Relaxed surfaces of HfZr2Ge2 (P4/mbm)

Miller indices refer to the conventional cell with roughly a = 7.2 Å, c = 3.7 Å. A slab's termination, or an adsorbate's site, needn't be the most stable one. Unless it was free, the lattice is the bulk crystal's, which may come from another functional.

A (001) slab (12 Ge, 6 Hf and 12 Zr atoms), relaxed in RPBE with the first 14 atoms held:
30
Lattice="7.2503 0 0 0 7.2503 0 0 0 24.4188" pbc="T T F"
Zr 2.403 1.222 6.34
Zr 6.029 2.403 6.34
Zr 1.222 4.847 6.34
Zr 4.847 6.029 6.34
Ge 4.574 0.949 8.123
Ge 0.949 2.677 8.123
Ge 6.302 4.574 8.123
Ge 2.677 6.302 8.123
Hf 0 0 8.183
Hf 3.625 3.625 8.183
Zr 2.394 1.231 10.018
Zr 6.019 2.394 10.018
Zr 1.231 4.856 10.018
Zr 4.856 6.019 10.018
Hf 0 0 11.898
Ge 4.569 0.944 11.899
Ge 0.944 2.681 11.899
Hf 3.625 3.625 11.898
Ge 6.306 4.569 11.899
Ge 2.681 6.306 11.899
Zr 2.383 1.242 13.796
Zr 6.008 2.383 13.796
Zr 1.242 4.868 13.796
Zr 4.868 6.008 13.796
Hf 0 0 15.53
Hf 3.625 3.625 15.53
Ge 4.533 0.908 15.723
Ge 0.908 2.717 15.723
Ge 6.342 4.533 15.723
Ge 2.717 6.342 15.723

A (001) slab with OH added as an adsorbate (12 Ge, 1 H, 6 Hf, 1 O and 12 Zr atoms), relaxed in RPBE with the first 16 atoms held:
32
Lattice="7.2503 0 0 0 7.2503 0 0 0 24.4188" pbc="T T F"
Ge 4.533 0.908 6.191
Ge 0.908 2.717 6.191
Ge 6.342 4.533 6.191
Ge 2.717 6.342 6.191
Hf 0 0 6.382
Hf 3.625 3.625 6.382
Zr 2.384 1.241 8.121
Zr 6.01 2.384 8.121
Zr 1.241 4.866 8.121
Zr 4.866 6.01 8.121
Hf 0 0 10.018
Ge 4.574 0.949 10.018
Ge 0.949 2.676 10.018
Hf 3.625 3.625 10.018
Ge 6.302 4.574 10.018
Ge 2.676 6.302 10.018
Zr 2.399 1.259 11.903
Zr 6.01 2.384 11.924
Zr 1.213 4.838 11.882
Zr 4.885 6.024 11.902
Ge 2.671 6.296 13.66
Hf 0.003 0.008 13.753
Ge 0.961 2.688 13.825
Hf 3.634 3.627 13.75
Ge 6.314 4.588 13.823
Ge 4.562 0.936 13.866
Zr 2.304 1.044 15.607
Zr 6.055 2.438 15.586
Zr 1.306 4.927 15.578
Zr 4.668 5.925 15.608
O 2.723 6.352 16.851
H 2.731 6.361 17.824

A (001) slab with OH added as an adsorbate (12 Ge, 1 H, 6 Hf, 1 O and 12 Zr atoms), relaxed in RPBE with the first 16 atoms held:
32
Lattice="7.2503 0 0 0 7.2503 0 0 0 24.4188" pbc="T T F"
Ge 4.533 0.908 6.191
Ge 0.908 2.717 6.191
Ge 6.342 4.533 6.191
Ge 2.717 6.342 6.191
Hf 0 0 6.382
Hf 3.625 3.625 6.382
Zr 2.384 1.241 8.121
Zr 6.01 2.384 8.121
Zr 1.241 4.866 8.121
Zr 4.866 6.01 8.121
Hf 0 0 10.018
Ge 4.574 0.949 10.018
Ge 0.949 2.676 10.018
Hf 3.625 3.625 10.018
Ge 6.302 4.574 10.018
Ge 2.676 6.302 10.018
Zr 2.382 1.243 11.897
Zr 6.032 2.405 11.91
Zr 1.22 4.843 11.909
Zr 4.866 6.01 11.892
Ge 4.587 0.961 13.745
Ge 2.665 6.287 13.744
Ge 0.961 2.664 13.839
Hf 3.626 3.624 13.779
Ge 6.285 4.59 13.822
Hf 0.001 7.25 13.78
Zr 2.518 1.104 15.58
Zr 6.004 2.408 15.625
Zr 1.217 4.873 15.625
Zr 4.74 6.136 15.576
O 7.16 3.717 17.027
H 0.03 3.598 17.981
